Relaxed structures: I4mm Pb2ZrTiO6(100) [perovskite (110)] on I-42m Cu2CdSiTe4(110)

2 cells of Pb2ZrTiO6(100) on 2 of Cu2CdSiTe4(110), with [001] along [1-10]; the film is strained by +4.4% and +3.7% in the plane and −2.4% along its normal. The learned potential PET-MAD placed the film on the substrate, for up to three pairs of terminations. DFT then relaxed up to 6 Å on each side of the interface, with the rest of the substrate held and the rest of the film rigid, and the same atoms of each slab alone.

The interface (12 Cd, 24 Cu, 84 O, 28 Pb, 12 Si, 48 Te, 14 Ti and 14 Zr atoms), relaxed in r2SCAN+rVV10:
236
Lattice="5.1213 6.9759 0 -9.5022 6.9759 0 0 0 60.48" pbc="T T F"
Te -0.789 0.989 7.402
Te -2.98 7.965 7.402
Cu -5.198 7.498 8.217
Cu 2.113 7.498 8.217
Te -1.841 4.468 9.345
Te -4.031 11.444 9.345
Si -2.203 6.983 9.517
Si 5.109 6.983 9.517
Te -7.032 7.687 9.798
Te 0.279 7.687 9.798
Cd -4.21 3.408 10.219
Cd -6.401 10.384 10.219
Te -1.193 0.952 11.601
Te -3.383 7.928 11.601
Cu -1.245 3.551 11.672
Cu -3.436 10.527 11.672
Cu -5.723 6.955 11.884
Cu 1.588 6.955 11.884
Te 1.244 4.426 12.022
Te -0.946 11.402 12.022
Cd 0 0 13.979
Si -4.751 3.488 13.979
Si 2.561 3.488 13.979
Te -2.293 4.148 13.979
Cd -2.19 6.976 13.979
Te -6.835 7.921 13.979
Te 0.477 7.921 13.979
Te -4.483 11.124 13.979
Te -6.034 4.43 15.966
Te 1.278 4.43 15.966
Cu -1.095 3.488 16.143
Cu -5.846 6.976 16.143
Cu 1.465 6.976 16.143
Cu -3.286 10.464 16.143
Te -1.283 0.942 16.319
Te -3.473 7.918 16.319
Si 0 0 18.306
Cd -4.751 3.488 18.306
Cd 2.561 3.488 18.306
Te -2.084 4.433 18.306
Si -2.19 6.976 18.306
Te -7.044 7.636 18.306
Te 0.268 7.636 18.306
Te -4.274 11.409 18.306
Te -1.283 0.942 20.293
Te -3.473 7.918 20.293
Cu -1.095 3.488 20.47
Cu -5.846 6.976 20.47
Cu 1.465 6.976 20.47
Cu -3.286 10.464 20.47
Te -6.034 4.429 20.646
Te 1.278 4.43 20.646
Cd 0 0 22.633
Si -4.751 3.488 22.633
Si 2.561 3.488 22.633
Te -2.293 4.148 22.633
Cd -2.19 6.976 22.633
Te -6.835 7.921 22.633
Te 0.477 7.921 22.633
Te -4.483 11.124 22.633
Te -6.034 4.429 24.62
Te 1.278 4.43 24.62
Cu -1.095 3.488 24.797
Cu -5.846 6.976 24.797
Cu 1.465 6.976 24.797
Cu -3.286 10.464 24.797
Te -1.283 0.942 24.973
Te -3.473 7.918 24.973
Si 0 0 26.96
Cd -4.751 3.488 26.96
Cd 2.561 3.488 26.96
Te -2.084 4.433 26.96
Si -2.19 6.976 26.96
Te -7.044 7.636 26.96
Te 0.268 7.636 26.96
Te -4.274 11.409 26.96
Te 3.772 7.951 28.91
Te -3.399 7.863 28.98
Cu -1.177 3.509 29.147
Te 1.167 4.484 29.112
Cu -5.793 6.872 29.108
Cu -3.118 10.433 29.05
Cu 1.378 7.036 29.188
Te -5.896 4.343 29.593
Te -4.564 11.479 30.937
Si 2.551 3.579 31.024
Cd -1.751 6.728 31.036
Te -7.028 7.932 31.11
Te -2.247 4.004 31.434
Cd -0.371 0.275 31.492
Te 0.739 7.898 31.539
Si 0.405 10.404 31.77
Cu -5.315 9.544 32.306
Te 1.095 4.555 32.783
Te -3.185 8.319 32.808
Cu -0.682 2.658 32.949
O -5.111 3.853 33.289
O -0.647 0.852 33.571
Pb -5.752 7.293 34.134
O -5.861 9.59 34.215
O -0.895 6.192 34.362
Pb 1.129 6.939 34.993
Pb -1.625 4.071 35.156
Zr 2.18 3.476 35.335
O -3.466 5.523 35.328
O 3.739 5.64 35.3
Zr -2.34 7.191 35.325
Ti 4.736 7.216 35.301
Ti -0.017 10.55 35.255
Pb -3.963 10.662 35.314
O -1.058 9.108 35.357
O 0.988 2.013 35.481
O -8.447 6.398 36.24
O -3.717 2.924 36.272
O -5.982 4.706 36.413
O 1.069 4.986 36.369
O -3.74 8.448 36.431
O -1.355 1.184 36.549
O -5.934 10.151 36.818
O -1.269 6.681 36.962
O -1.194 3.937 37.771
Pb 3.249 5.471 37.849
Zr -7.454 5.621 37.797
O -3.315 10.849 37.831
Pb -4.067 5.374 37.936
Ti -0.193 5.507 37.926
O -5.951 7.348 37.922
Ti -4.968 8.861 37.911
Zr 2.336 8.91 37.887
Pb 0.613 2.01 38.017
O 1.307 7.266 37.954
Pb -1.584 9.18 37.959
O 1.278 4.715 39.12
O -3.482 8.272 39.15
O -1.25 1.276 39.282
O -3.714 3.118 39.316
O -6.002 4.764 39.282
O -8.466 6.606 39.316
O -5.738 9.876 39.388
O -0.98 6.312 39.47
O 1.195 2.054 40.661
Zr 2.215 3.72 40.661
Pb -1.791 3.759 40.661
O -3.556 5.542 40.661
O 3.713 5.699 40.662
Pb 0.888 7.006 40.664
Pb -6.542 7.247 40.661
Zr -2.537 7.208 40.661
Ti 4.718 7.205 40.662
O -1.038 9.187 40.662
Pb -3.863 10.494 40.664
Ti -0.033 10.693 40.662
O -1.253 1.278 42.038
O -3.714 3.117 42.004
O -6.005 4.766 42.038
O -8.465 6.605 42.004
O 1.222 4.862 42.09
O -1.066 6.508 42.055
O -3.529 8.35 42.09
O -5.817 9.996 42.055
Pb 0.703 1.774 43.437
O -1.223 3.955 43.436
Pb -4.048 5.262 43.437
Ti -0.218 5.461 43.435
Pb 3.146 5.503 43.434
O 1.38 7.286 43.435
O -5.974 7.443 43.436
Ti -4.97 8.949 43.435
Pb -1.606 8.991 43.434
Zr 2.4 8.952 43.434
O -3.371 10.774 43.435
Zr -2.351 12.44 43.434
O -1.25 1.276 44.829
O -6.002 4.764 44.829
O 1.222 4.861 44.778
O -1.068 6.51 44.811
O -3.529 8.349 44.778
O -5.819 9.998 44.811
O -3.714 3.118 44.863
O -8.466 6.606 44.863
O 1.195 2.054 46.209
Zr 2.215 3.72 46.208
Pb -1.791 3.759 46.208
O -3.556 5.542 46.209
O 3.713 5.699 46.209
Pb 0.888 7.006 46.211
Pb -6.542 7.247 46.208
Zr -2.537 7.208 46.208
Ti 4.718 7.205 46.209
O -1.038 9.187 46.209
Pb -3.863 10.494 46.211
Ti -0.033 10.693 46.209
O -1.253 1.278 47.585
O -3.714 3.117 47.552
O -6.005 4.766 47.585
O 1.222 4.862 47.637
O -1.066 6.508 47.603
O -8.465 6.605 47.552
O -3.529 8.35 47.637
O -5.817 9.996 47.603
Pb 3.121 5.526 48.846
Pb -1.63 9.014 48.846
Zr -2.639 2.013 48.992
O -1.312 3.942 48.963
Ti -0.287 5.429 49.001
Zr -7.39 5.5 48.992
O 1.466 7.306 49.023
O -6.063 7.43 48.963
Ti -5.038 8.918 49.001
O -3.285 10.794 49.023
Pb 0.745 1.815 49.118
Pb -4.006 5.302 49.118
O 1.233 4.749 50.101
O -3.518 8.237 50.101
O -0.944 6.427 50.43
O -5.695 9.915 50.43
O -1.291 1.304 50.527
O -3.749 3.05 50.466
O -6.043 4.792 50.527
O -8.5 6.538 50.466
Ti 4.66 6.917 51.582
Ti -0.091 10.405 51.582
O 1.427 2.155 51.676
O 3.581 5.428 51.71
O -3.325 5.643 51.676
Pb 0.83 7.069 51.656
O -1.17 8.916 51.71
Pb -3.922 10.557 51.656
Zr 1.978 4.044 51.75
Zr -2.773 7.532 51.75
Pb -2.251 3.855 52.287
Pb -7.002 7.343 52.287
O 0.748 5.1 52.792
O -4.003 8.588 52.792
O -4.377 3.532 53.098
O -9.128 7.02 53.098

The strained slab of I4mm Pb2ZrTiO6(100) [perovskite (110)] alone (84 O, 28 Pb, 14 Ti and 14 Zr atoms), relaxed in r2SCAN+rVV10:
140
Lattice="5.1213 6.9759 0 -9.5022 6.9759 0 0 0 33.6" pbc="T T F"
O -0.623 0.816 7.142
O -5.381 4.289 7.139
O -0.783 6.129 7.565
O -5.55 9.618 7.561
Pb -1.127 2.925 7.894
Pb -5.885 6.405 7.869
O 0.906 2.62 8.55
O 3.405 5.531 8.486
O -3.846 6.125 8.496
Pb 1.073 6.893 8.537
O -1.334 9.011 8.504
Pb -3.693 10.372 8.543
Zr 2.593 3.582 8.576
Zr -2.153 7.066 8.571
Ti 4.57 6.963 8.659
Ti -0.179 10.451 8.663
O -3.748 2.962 9.611
O -8.508 6.435 9.608
O -1.322 1.277 9.785
O -6.067 4.773 9.782
O 1.096 5.085 9.89
O -3.655 8.564 9.893
O -1.304 6.575 10.265
O -6.027 10.085 10.259
Zr -2.772 2.097 11.21
Zr -7.524 5.585 11.208
Pb 0.613 1.978 11.299
O -1.153 3.818 11.275
Ti -0.234 5.393 11.281
Pb -4.141 5.463 11.304
Pb 3.069 5.597 11.329
O -5.912 7.313 11.275
O 1.395 7.367 11.313
Ti -4.983 8.879 11.284
Pb -1.682 9.078 11.325
O -3.346 10.85 11.317
O 1.267 4.773 12.538
O -3.488 8.258 12.539
O -1.247 1.288 12.654
O -3.711 3.13 12.688
O -5.998 4.776 12.654
O -8.462 6.618 12.688
O -0.986 6.364 12.795
O -5.738 9.853 12.793
O 1.199 2.065 14.034
Zr 2.218 3.732 14.033
Pb -1.787 3.771 14.033
O -3.552 5.553 14.034
O 3.717 5.711 14.034
Pb 0.891 7.018 14.036
Zr -2.533 7.22 14.033
Ti 4.721 7.217 14.034
Pb -6.538 7.259 14.033
O -1.034 9.199 14.034
Pb -3.86 10.506 14.036
Ti -0.03 10.705 14.034
O -1.25 1.289 15.41
O -3.711 3.129 15.376
O -6.001 4.777 15.41
O -1.062 6.52 15.428
O -8.462 6.617 15.376
O -5.813 10.008 15.428
O 1.225 4.874 15.462
O -3.526 8.362 15.462
Pb 0.706 1.786 16.809
O -1.219 3.967 16.808
Pb -4.045 5.274 16.809
Ti -0.215 5.473 16.807
Pb 3.149 5.515 16.806
O 1.384 7.297 16.807
O -5.971 7.455 16.808
Ti -4.966 8.961 16.807
Pb -1.602 9.003 16.806
Zr 2.403 8.964 16.806
O -3.367 10.785 16.807
Zr -2.348 12.452 16.806
O -1.247 1.288 18.201
O -3.711 3.13 18.235
O -5.998 4.776 18.201
O 1.226 4.872 18.15
O -1.065 6.521 18.183
O -8.462 6.618 18.235
O -3.525 8.361 18.15
O -5.816 10.009 18.183
O 1.199 2.065 19.581
Zr 2.218 3.732 19.58
Pb -1.787 3.771 19.58
O -3.552 5.553 19.581
O 3.717 5.711 19.581
Pb 0.891 7.018 19.583
Zr -2.533 7.22 19.58
Ti 4.721 7.217 19.581
Pb -6.538 7.259 19.58
O -1.034 9.199 19.581
Pb -3.86 10.506 19.583
Ti -0.03 10.705 19.581
O -3.711 3.129 20.924
O -8.462 6.617 20.924
O -1.25 1.289 20.957
O -6.001 4.777 20.957
O 1.225 4.874 21.009
O -1.062 6.52 20.975
O -3.526 8.362 21.009
O -5.813 10.008 20.975
Pb 3.124 5.538 22.218
Pb -1.627 9.026 22.218
O -1.308 3.954 22.335
O -6.059 7.442 22.335
Zr -2.635 2.024 22.364
Ti -0.284 5.441 22.373
Zr -7.386 5.512 22.364
O 1.47 7.318 22.395
Ti -5.035 8.929 22.373
O -3.281 10.806 22.395
Pb 0.749 1.826 22.49
Pb -4.002 5.314 22.49
O 1.237 4.761 23.473
O -3.514 8.248 23.473
O -3.745 3.062 23.838
O -0.941 6.438 23.802
O -8.496 6.55 23.838
O -5.692 9.926 23.802
O -1.288 1.316 23.899
O -6.039 4.804 23.899
O 1.43 2.166 25.049
O -3.321 5.654 25.049
Ti 4.664 6.928 24.954
Pb 0.833 7.081 25.028
Ti -0.087 10.416 24.954
Pb -3.918 10.569 25.028
Zr 1.981 4.056 25.123
O 3.585 5.44 25.082
Zr -2.77 7.544 25.123
O -1.166 8.928 25.082
Pb -2.247 3.866 25.659
Pb -6.998 7.354 25.659
O 0.751 5.112 26.165
O -4 8.6 26.165
O -4.373 3.543 26.47
O -9.124 7.031 26.47
